Relaxed surfaces of Au2Zr3Pt10 (P3m1)

Miller indices refer to the conventional cell with roughly a = 5.7 Å, c = 34.8 Å. A slab's termination, or an adsorbate's site, needn't be the most stable one. Unless it was free, the lattice is the bulk crystal's, which may come from another functional.

A (0001) slab (8 Au, 40 Pt and 12 Zr atoms), relaxed in RPBE with the first 44 atoms held:
60
Lattice="5.7642 0 0 -2.8821 4.9919 0 0 0 48.0665" pbc="T T F"
Zr 0 3.328 12.239
Pt 1.469 0.848 12.339
Pt 4.295 0.848 12.339
Pt 2.882 3.296 12.339
Zr 0 0 14.691
Pt -1.439 2.497 14.68
Pt 1.439 2.497 14.68
Pt 0 4.989 14.68
Pt 0 1.698 17.028
Zr 2.882 1.664 17.007
Pt -1.412 4.143 17.028
Pt 1.412 4.143 17.028
Zr 0 0 19.373
Pt 2.882 0.001 19.374
Pt 1.442 2.496 19.374
Pt 4.322 2.496 19.374
Pt 1.47 0.849 21.72
Pt 4.295 0.849 21.72
Zr 0 3.328 21.718
Pt 2.882 3.295 21.72
Zr 0 0 24.069
Pt 2.882 0 24.066
Pt -1.441 2.496 24.066
Pt 1.441 2.496 24.066
Pt 0 1.697 26.412
Zr 2.882 1.664 26.42
Pt -1.412 4.143 26.412
Pt 1.412 4.143 26.412
Zr 0 0 28.769
Pt 2.882 0 28.757
Pt -1.441 2.496 28.757
Pt 1.441 2.496 28.757
Pt 1.472 0.85 31.102
Pt 4.292 0.85 31.102
Zr 0 3.328 31.129
Pt 2.882 3.292 31.102
Zr 0 0 33.444
Pt -1.436 2.499 33.452
Pt 1.436 2.499 33.452
Pt 0 4.986 33.452
Pt 0 1.65 35.75
Pt -1.453 4.167 35.75
Pt 1.453 4.167 35.75
Zr 2.882 1.664 35.868
Au 2.882 1.664 7.413
Au 0 1.643 7.578
Au -1.459 4.17 7.578
Au 1.459 4.17 7.578
Pt 2.882 0.003 10.001
Pt 1.443 2.495 10.001
Pt 4.321 2.495 10.001
Zr 0 0 10.089
Pt 1.421 0.82 38.077
Pt 4.343 0.82 38.077
Pt 2.882 3.351 38.077
Au 0 3.328 38.169
Pt 0 0 40.437
Au 2.882 0.012 40.591
Au 1.452 2.49 40.591
Au 4.313 2.49 40.591

A (0001) slab with H added as an adsorbate (8 Au, 1 H, 40 Pt and 12 Zr atoms), relaxed in RPBE with the first 52 atoms held:
61
Lattice="5.7642 0 0 -2.8821 4.9919 0 0 0 48.0665" pbc="T T F"
Au 2.882 1.664 6.163
Au 0 1.643 6.328
Au -1.459 4.17 6.328
Au 1.459 4.17 6.328
Zr 0 0 8.839
Pt 2.882 0.003 8.751
Pt 1.443 2.495 8.751
Pt 4.321 2.495 8.751
Zr 0 3.328 10.989
Pt 1.469 0.848 11.089
Pt 4.295 0.848 11.089
Pt 2.882 3.296 11.089
Zr 0 0 13.441
Pt -1.439 2.497 13.43
Pt 1.439 2.497 13.43
Pt 0 4.989 13.43
Pt 0 1.698 15.778
Zr 2.882 1.664 15.757
Pt -1.412 4.143 15.778
Pt 1.412 4.143 15.778
Zr 0 0 18.123
Pt 2.882 0.001 18.124
Pt 1.442 2.496 18.124
Pt 4.322 2.496 18.124
Pt 1.47 0.849 20.47
Pt 4.295 0.849 20.47
Zr 0 3.328 20.468
Pt 2.882 3.295 20.47
Zr 0 0 22.819
Pt 2.882 0 22.816
Pt -1.441 2.496 22.816
Pt 1.441 2.496 22.816
Pt 0 1.697 25.162
Zr 2.882 1.664 25.17
Pt -1.412 4.143 25.162
Pt 1.412 4.143 25.162
Zr 0 0 27.519
Pt 2.882 0 27.507
Pt -1.441 2.496 27.507
Pt 1.441 2.496 27.507
Pt 1.472 0.85 29.852
Pt 4.292 0.85 29.852
Zr 0 3.328 29.879
Pt 2.882 3.292 29.852
Zr 0 0 32.194
Pt -1.436 2.499 32.202
Pt 1.436 2.499 32.202
Pt 0 4.986 32.202
Pt 0 1.65 34.5
Pt -1.453 4.167 34.5
Pt 1.453 4.167 34.5
Zr 2.882 1.664 34.618
Pt 1.442 0.832 36.828
Pt 4.323 0.833 36.828
Pt 2.882 3.327 36.828
Au 0 3.328 36.909
Pt 0 0 39.196
Au 2.882 0.015 39.301
Au 1.454 2.488 39.301
Au 4.31 2.488 39.3
H 0 0 40.751

A (0001) slab with H added as an adsorbate (8 Au, 1 H, 40 Pt and 12 Zr atoms), relaxed in RPBE with the first 52 atoms held:
61
Lattice="5.7642 0 0 -2.8821 4.9919 0 0 0 48.0665" pbc="T T F"
Au 2.882 1.664 6.163
Au 0 1.643 6.328
Au -1.459 4.17 6.328
Au 1.459 4.17 6.328
Zr 0 0 8.839
Pt 2.882 0.003 8.751
Pt 1.443 2.495 8.751
Pt 4.321 2.495 8.751
Zr 0 3.328 10.989
Pt 1.469 0.848 11.089
Pt 4.295 0.848 11.089
Pt 2.882 3.296 11.089
Zr 0 0 13.441
Pt -1.439 2.497 13.43
Pt 1.439 2.497 13.43
Pt 0 4.989 13.43
Pt 0 1.698 15.778
Zr 2.882 1.664 15.757
Pt -1.412 4.143 15.778
Pt 1.412 4.143 15.778
Zr 0 0 18.123
Pt 2.882 0.001 18.124
Pt 1.442 2.496 18.124
Pt 4.322 2.496 18.124
Pt 1.47 0.849 20.47
Pt 4.295 0.849 20.47
Zr 0 3.328 20.468
Pt 2.882 3.295 20.47
Zr 0 0 22.819
Pt 2.882 0 22.816
Pt -1.441 2.496 22.816
Pt 1.441 2.496 22.816
Pt 0 1.697 25.162
Zr 2.882 1.664 25.17
Pt -1.412 4.143 25.162
Pt 1.412 4.143 25.162
Zr 0 0 27.519
Pt 2.882 0 27.507
Pt -1.441 2.496 27.507
Pt 1.441 2.496 27.507
Pt 1.472 0.85 29.852
Pt 4.292 0.85 29.852
Zr 0 3.328 29.879
Pt 2.882 3.292 29.852
Zr 0 0 32.194
Pt -1.436 2.499 32.202
Pt 1.436 2.499 32.202
Pt 0 4.986 32.202
Pt 0 1.65 34.5
Pt -1.453 4.167 34.5
Pt 1.453 4.167 34.5
Zr 2.882 1.664 34.618
Pt 1.426 0.849 36.812
Pt 4.337 0.849 36.812
Pt 2.882 3.378 36.841
Au 0 3.349 36.9
Pt -0.001 0.023 39.224
Au 2.882 0.062 39.281
Au -1.472 2.559 39.323
Au 1.471 2.559 39.324
H 0.005 1.356 40.205

A (0001) slab with OH added as an adsorbate (8 Au, 1 H, 1 O, 40 Pt and 12 Zr atoms), relaxed in RPBE with the first 52 atoms held:
62
Lattice="5.7642 0 0 -2.8821 4.9919 0 0 0 48.0665" pbc="T T F"
Au 2.882 1.664 6.163
Au 0 1.643 6.328
Au -1.459 4.17 6.328
Au 1.459 4.17 6.328
Zr 0 0 8.839
Pt 2.882 0.003 8.751
Pt 1.443 2.495 8.751
Pt 4.321 2.495 8.751
Zr 0 3.328 10.989
Pt 1.469 0.848 11.089
Pt 4.295 0.848 11.089
Pt 2.882 3.296 11.089
Zr 0 0 13.441
Pt -1.439 2.497 13.43
Pt 1.439 2.497 13.43
Pt 0 4.989 13.43
Pt 0 1.698 15.778
Zr 2.882 1.664 15.757
Pt -1.412 4.143 15.778
Pt 1.412 4.143 15.778
Zr 0 0 18.123
Pt 2.882 0.001 18.124
Pt 1.442 2.496 18.124
Pt 4.322 2.496 18.124
Pt 1.47 0.849 20.47
Pt 4.295 0.849 20.47
Zr 0 3.328 20.468
Pt 2.882 3.295 20.47
Zr 0 0 22.819
Pt 2.882 0 22.816
Pt -1.441 2.496 22.816
Pt 1.441 2.496 22.816
Pt 0 1.697 25.162
Zr 2.882 1.664 25.17
Pt -1.412 4.143 25.162
Pt 1.412 4.143 25.162
Zr 0 0 27.519
Pt 2.882 0 27.507
Pt -1.441 2.496 27.507
Pt 1.441 2.496 27.507
Pt 1.472 0.85 29.852
Pt 4.292 0.85 29.852
Zr 0 3.328 29.879
Pt 2.882 3.292 29.852
Zr 0 0 32.194
Pt -1.436 2.499 32.202
Pt 1.436 2.499 32.202
Pt 0 4.986 32.202
Pt 0 1.65 34.5
Pt -1.453 4.167 34.5
Pt 1.453 4.167 34.5
Zr 2.882 1.664 34.618
Pt 1.439 0.833 36.828
Pt 4.326 0.834 36.836
Pt 2.884 3.332 36.837
Au 0.001 3.33 36.888
Pt 2.871 4.988 39.232
Au 2.866 0.012 39.251
Au 1.442 2.482 39.251
Au 4.298 2.485 39.261
O 2.73 4.939 41.243
H 0.667 0.35 41.584

A (0001) slab with OH added as an adsorbate (8 Au, 1 H, 1 O, 40 Pt and 12 Zr atoms), relaxed in RPBE with the first 52 atoms held:
62
Lattice="5.7642 0 0 -2.8821 4.9919 0 0 0 48.0665" pbc="T T F"
Au 2.882 0.012 6.225
Au 1.452 2.49 6.225
Au 4.313 2.49 6.225
Pt 0 0 6.38
Au 0 3.328 8.647
Pt 1.421 0.82 8.74
Pt 4.343 0.82 8.74
Pt 2.882 3.351 8.74
Zr 2.882 1.664 10.949
Pt 0 1.65 11.066
Pt -1.453 4.167 11.066
Pt 1.453 4.167 11.066
Zr 0 0 13.373
Pt -1.436 2.499 13.365
Pt 1.436 2.499 13.365
Pt 0 4.986 13.365
Pt 1.472 0.85 15.714
Pt 4.292 0.85 15.714
Zr 0 3.328 15.687
Pt 2.882 3.292 15.714
Zr 0 0 18.047
Pt 2.882 0 18.059
Pt -1.441 2.496 18.059
Pt 1.441 2.496 18.059
Pt 0 1.697 20.405
Zr 2.882 1.664 20.396
Pt -1.412 4.143 20.405
Pt 1.412 4.143 20.405
Zr 0 0 22.747
Pt 2.882 0 22.751
Pt -1.441 2.496 22.751
Pt 1.441 2.496 22.751
Pt 1.47 0.849 25.097
Pt 4.295 0.849 25.097
Zr 0 3.328 25.098
Pt 2.882 3.295 25.097
Zr 0 0 27.443
Pt 2.882 0.001 27.443
Pt 1.442 2.496 27.443
Pt 4.322 2.496 27.443
Pt 0 1.698 29.788
Zr 2.882 1.664 29.81
Pt -1.412 4.143 29.788
Pt 1.412 4.143 29.788
Zr 0 0 32.125
Pt -1.439 2.497 32.136
Pt 1.439 2.497 32.136
Pt 0 4.989 32.136
Pt 1.469 0.848 34.478
Pt 4.295 0.848 34.478
Pt 2.882 3.296 34.478
Zr 0 3.328 34.577
Zr 0.024 0.014 36.781
Pt 2.88 0.003 36.802
Pt -1.438 2.498 36.81
Pt 1.443 2.493 36.802
Au 1.494 4.19 39.186
Au 0.021 1.684 39.297
Au 2.874 1.659 39.257
Au -1.413 4.169 39.297
O -0.695 2.927 41.186
H 0.055 3.36 41.632
